Cubic Ba4GeBr4 from first principles

Ba4GeBr4 was modelled from Ca4SiBr4 (P-43m; itself a randomly generated crystal) by replacing Si by Ge, then replacing Ca by Ba.

Method
VASP relaxed the cell in PBEsol, with PBE PAW potentials (Ge_d, Br, Ba_sv), a 500 eV cutoff, Gaussian smearing of 0.02 eV. That geometry also served for the hybrid PBE0 (VASP). A copy was also relaxed with the machine-learned potential PET-OMat-S and SCAN (GPAW).

Computing times, on virtual CPUs of a shared server
Method | k-points | One run
PBEsol (VASP) | 4×4×4 | not given
SCAN (GPAW) | 4×4×4 | 14 min on 8 CPUs
PBE0 (VASP) | 2×2×2 | not given
PET-OMat-S | n/a | under 1 s on 1 CPU
One run is the wall time to compute the 9-atom cell from scratch, at fixed geometry with those k-points, plus any analysis of its bands, orbitals and charges, which differs between methods.

The formation energy's elemental references include the Br2 molecule.

Properties
Property | Method and value
Band gap (eV) | PBEsol gives 0.04, PBE0 gives 1.18, SCAN gives 0.29
Formation energy (eV/atom) | PBEsol gives −1.545, PET-OMat-S gives −1.579, SCAN gives −1.764
Volume per atom (Å³) | PBEsol gives 46.01, PET-OMat-S gives 48.66, SCAN gives 47.54
Bulk modulus (GPa) | PBEsol gives 22
Shear modulus (GPa) | PBEsol gives 2
Highest TO phonon at Γ (cm⁻¹) | PBEsol gives 129, PET-OMat-S gives 120

The PBEsol gap is so narrow that the bands may be crossed or inverted.

Stability
At 0 K, PBEsol finds no imaginary vibration at the zone centre, though local-orbital PBE in the program SIESTA finds almost no stiffness against one strain.

Structure
The crystal is cubic (P-43m). Its primitive cell in extended XYZ format, in Å:
9
Lattice="7.4535 0 0 0 7.4535 0 0 0 7.4535" pbc="T T T"
Ge 3.727 3.727 3.727
Ba 1.894 5.56 1.894
Ba 5.56 1.894 1.894
Ba 5.56 5.56 5.56
Ba 1.894 1.894 5.56
Br 0 0 0
Br 0 3.727 0
Br 3.727 0 0
Br 0 0 3.727

Ba has 4 Br at 3.25 to 3.28 and 1 Ge at 3.17 Å.